Relaxed structures: LiCuHfBr6

Shear strain was applied to LiCuHfBr6 between [1-100] and [0001]. The strain is the decrease of the right angle between them, in hundredths of a radian. Indices refer to the conventional cell of the ordered crystal (R3). Only the atoms relaxed in the strained cells.

LiCuHfBr6 (R3), relaxed in r2SCAN+D3(BJ) (our DFT code):
{"group": "R3", "cell": {"a": 6.665, "c": 18.809}, "sites": [["Br", "9b", 0.0052, 0.6791, 0.0879], ["Br", "9b", 0.0129, 0.3595, 0.5918], ["Cu", "3a", 0, 0, 0.6021], ["Hf", "3a", 0, 0, 0.016], ["Li", "3a", 0, 0, 0.3429]]}

LiCuHfBr6 (R3), relaxed in rVV10 (our DFT code):
{"group": "R3", "cell": {"a": 6.718, "c": 18.768}, "sites": [["Br", "9b", 0.0042, 0.6765, 0.0896], ["Br", "9b", 0.0105, 0.3616, 0.5906], ["Cu", "3a", 0, 0, 0.5988], ["Hf", "3a", 0, 0, 0.0174], ["Li", "3a", 0, 0, 0.3433]]}

LiCuHfBr6 (R3), relaxed in r2SCAN+D3(BJ)-ATM (our DFT code):
{"group": "R3", "cell": {"a": 6.678, "c": 18.911}, "sites": [["Br", "9b", 0.0057, 0.68, 0.0875], ["Br", "9b", 0.0126, 0.3199, 0.9255], ["Cu", "3a", 0, 0, 0.6024], ["Hf", "3a", 0, 0, 0.0159], ["Li", "3a", 0, 0, 0.3428]]}

LiCuHfBr6 (R3), relaxed in HSE06+D3(BJ) (our DFT code):
{"group": "R3", "cell": {"a": 6.603, "c": 18.494}, "sites": [["Br", "9b", 0.0087, 0.67, 0.5781], ["Br", "9b", 0.0294, 0.3429, 0.7428], ["Cu", "3a", 0, 0, 0.3963], ["Hf", "3a", 0, 0, 0.984], ["Li", "3a", 0, 0, 0.6572]]}

LiCuHfBr6 (R3), +0.75% shear strain between [1-100] and [0001], relaxed in r2SCAN+D3(BJ) (our DFT code):
9
Lattice="-1.9484 -6.278 -3.3326 3.8239 -6.2571 0 -1.9484 -6.278 3.3326" pbc="T T T"
Br 0.021 -10.886 -2.227
Br -2.024 -7.689 -1.242
Br 2.053 -7.669 -1.112
Hf -0.073 -18.511 0
Li -0.048 -12.361 -0.001
Cu -0.024 -7.487 -0.001
Br -2.018 -10.899 1.053
Br 1.843 -10.882 1.177
Br -0.095 -7.681 2.353

LiCuHfBr6 (R3), +0.75% shear strain between [1-100] and [0001], relaxed in rVV10 (our DFT code):
9
Lattice="-1.9637 -6.2628 -3.3588 3.8539 -6.2419 0 -1.9637 -6.2628 3.3588" pbc="T T T"
Br 0.006 -10.827 -2.242
Br -2.066 -7.694 -1.251
Br 2.081 -7.673 -1.144
Hf -0.073 -18.442 0
Li -0.049 -12.325 -0.001
Cu -0.024 -7.529 -0.001
Br -2.024 -10.84 1.074
Br 1.865 -10.823 1.171
Br -0.083 -7.686 2.393

LiCuHfBr6 (R3), +0.75% shear strain between [1-100] and [0001], relaxed in r2SCAN+D3(BJ)-ATM (our DFT code):
9
Lattice="-1.9517 -6.3108 -3.3382 3.8303 -6.2898 0 -1.9517 -6.3108 3.3382" pbc="T T T"
Br 0.025 -10.951 -2.231
Br -2.023 -7.722 -1.245
Br 2.056 -7.702 -1.11
Hf -0.073 -18.61 0
Li -0.048 -12.428 -0.001
Cu -0.024 -7.52 -0.001
Br -2.024 -10.963 1.051
Br 1.844 -10.947 1.183
Br -0.099 -7.715 2.354

LiCuHfBr6 (R3), +0.75% shear strain between [1-100] and [0001], relaxed in HSE06+D3(BJ) (our DFT code):
9
Lattice="-1.9301 -6.172 -3.3014 3.7881 -6.1514 0 -1.9301 -6.172 3.3014" pbc="T T T"
Br 0 -10.688 -2.205
Br -2.043 -7.582 -1.231
Br 2.053 -7.561 -1.134
Hf -0.072 -18.198 0
Li -0.048 -12.155 -0.001
Cu -0.024 -7.336 -0.001
Br -1.987 -10.7 1.062
Br 1.837 -10.684 1.147
Br -0.076 -7.574 2.363

LiCuHfBr6 (R3), +0.75% shear strain between [1-100] and [0001], relaxed in optB88-vdW (CP2K):
9
Lattice="-1.9616 -6.2597 -3.3553 3.8499 -6.2388 0 -1.9616 -6.2597 3.3553" pbc="T T T"
Br 0.014 -10.837 -2.257
Br -2.065 -7.685 -1.262
Br 2.092 -7.665 -1.138
Hf -0.072 -18.44 0
Li -0.05 -12.317 -0.001
Cu -0.022 -7.491 -0.001
Br -2.041 -10.847 1.074
Br 1.871 -10.831 1.186
Br -0.094 -7.679 2.399

LiCuHfBr6 (R3), +1.5% shear strain between [1-100] and [0001], relaxed in r2SCAN+D3(BJ) (our DFT code):
9
Lattice="-1.9727 -6.285 -3.3326 3.7996 -6.2431 0 -1.9727 -6.285 3.3326" pbc="T T T"
Br -0.029 -10.884 -2.226
Br -2.046 -7.697 -1.242
Br 2.031 -7.658 -1.111
Hf -0.146 -18.511 0
Li -0.096 -12.361 -0.001
Cu -0.048 -7.488 -0.001
Br -2.07 -10.909 1.053
Br 1.793 -10.875 1.177
Br -0.117 -7.683 2.352

LiCuHfBr6 (R3), +1.5% shear strain between [1-100] and [0001], relaxed in rVV10 (our DFT code):
9
Lattice="-1.9882 -6.2698 -3.3588 3.8295 -6.228 0 -1.9882 -6.2698 3.3588" pbc="T T T"
Br -0.045 -10.824 -2.241
Br -2.089 -7.703 -1.251
Br 2.058 -7.661 -1.143
Hf -0.147 -18.442 0
Li -0.097 -12.325 -0.002
Cu -0.049 -7.529 -0.002
Br -2.076 -10.85 1.075
Br 1.815 -10.816 1.171
Br -0.104 -7.687 2.392

LiCuHfBr6 (R3), +1.5% shear strain between [1-100] and [0001], relaxed in r2SCAN+D3(BJ)-ATM (our DFT code):
9
Lattice="-1.976 -6.3178 -3.3382 3.806 -6.2757 0 -1.976 -6.3178 3.3382" pbc="T T T"
Br -0.026 -10.949 -2.23
Br -2.046 -7.731 -1.246
Br 2.034 -7.692 -1.11
Hf -0.146 -18.61 0
Li -0.097 -12.428 -0.001
Cu -0.047 -7.52 -0.001
Br -2.076 -10.973 1.051
Br 1.793 -10.94 1.182
Br -0.12 -7.716 2.354

LiCuHfBr6 (R3), +1.5% shear strain between [1-100] and [0001], relaxed in HSE06+D3(BJ) (our DFT code):
9
Lattice="-1.9542 -6.1789 -3.3014 3.764 -6.1376 0 -1.9542 -6.1789 3.3014" pbc="T T T"
Br -0.05 -10.686 -2.204
Br -2.066 -7.592 -1.231
Br 2.03 -7.55 -1.133
Hf -0.144 -18.199 0.001
Li -0.096 -12.155 -0.002
Cu -0.049 -7.331 -0.002
Br -2.039 -10.71 1.063
Br 1.788 -10.678 1.147
Br -0.097 -7.576 2.362

LiCuHfBr6 (R3), +1.5% shear strain between [1-100] and [0001], relaxed in optB88-vdW (CP2K):
9
Lattice="-1.9861 -6.2667 -3.3553 3.8254 -6.2249 0 -1.9861 -6.2667 3.3553" pbc="T T T"
Br -0.039 -10.835 -2.255
Br -2.087 -7.693 -1.262
Br 2.072 -7.655 -1.139
Hf -0.147 -18.44 0.001
Li -0.1 -12.316 -0.002
Cu -0.041 -7.493 -0.003
Br -2.094 -10.857 1.076
Br 1.819 -10.823 1.187
Br -0.117 -7.679 2.398

LiCuHfBr6 (R3), +2.25% shear strain between [1-100] and [0001], relaxed in r2SCAN+D3(BJ) (our DFT code):
9
Lattice="-1.997 -6.292 -3.3326 3.7753 -6.2291 0 -1.997 -6.292 3.3326" pbc="T T T"
Br -0.08 -10.881 -2.225
Br -2.069 -7.706 -1.243
Br 2.009 -7.647 -1.111
Hf -0.219 -18.511 0
Li -0.145 -12.361 -0.002
Cu -0.072 -7.488 -0.002
Br -2.122 -10.918 1.054
Br 1.742 -10.869 1.176
Br -0.138 -7.684 2.352

LiCuHfBr6 (R3), +2.25% shear strain between [1-100] and [0001], relaxed in rVV10 (our DFT code):
9
Lattice="-2.0127 -6.2767 -3.3588 3.805 -6.214 0 -2.0127 -6.2767 3.3588" pbc="T T T"
Br -0.096 -10.822 -2.239
Br -2.113 -7.712 -1.252
Br 2.036 -7.65 -1.142
Hf -0.22 -18.442 0
Li -0.146 -12.324 -0.002
Cu -0.073 -7.53 -0.002
Br -2.128 -10.859 1.075
Br 1.764 -10.809 1.171
Br -0.126 -7.689 2.392

LiCuHfBr6 (R3), +2.25% shear strain between [1-100] and [0001], relaxed in r2SCAN+D3(BJ)-ATM (our DFT code):
9
Lattice="-2.0003 -6.3249 -3.3382 3.7817 -6.2617 0 -2.0003 -6.3249 3.3382" pbc="T T T"
Br -0.077 -10.946 -2.229
Br -2.068 -7.739 -1.246
Br 2.012 -7.681 -1.109
Hf -0.22 -18.61 0
Li -0.145 -12.428 -0.002
Cu -0.07 -7.52 -0.002
Br -2.128 -10.983 1.052
Br 1.742 -10.933 1.182
Br -0.141 -7.718 2.353

LiCuHfBr6 (R3), +2.25% shear strain between [1-100] and [0001], relaxed in HSE06+D3(BJ) (our DFT code):
9
Lattice="-1.9783 -6.1857 -3.3014 3.74 -6.1239 0 -1.9783 -6.1857 3.3014" pbc="T T T"
Br -0.1 -10.683 -2.203
Br -2.088 -7.6 -1.232
Br 2.008 -7.539 -1.133
Hf -0.216 -18.199 0.001
Li -0.144 -12.155 -0.002
Cu -0.073 -7.331 -0.002
Br -2.09 -10.72 1.063
Br 1.739 -10.672 1.146
Br -0.118 -7.578 2.362

LiCuHfBr6 (R3), +2.25% shear strain between [1-100] and [0001], relaxed in optB88-vdW (CP2K):
9
Lattice="-2.0105 -6.2736 -3.3553 3.801 -6.2109 0 -2.0105 -6.2736 3.3553" pbc="T T T"
Br -0.09 -10.832 -2.255
Br -2.11 -7.702 -1.263
Br 2.048 -7.643 -1.137
Hf -0.22 -18.439 0
Li -0.148 -12.318 -0.003
Cu -0.068 -7.493 0
Br -2.145 -10.866 1.074
Br 1.771 -10.817 1.185
Br -0.138 -7.682 2.399
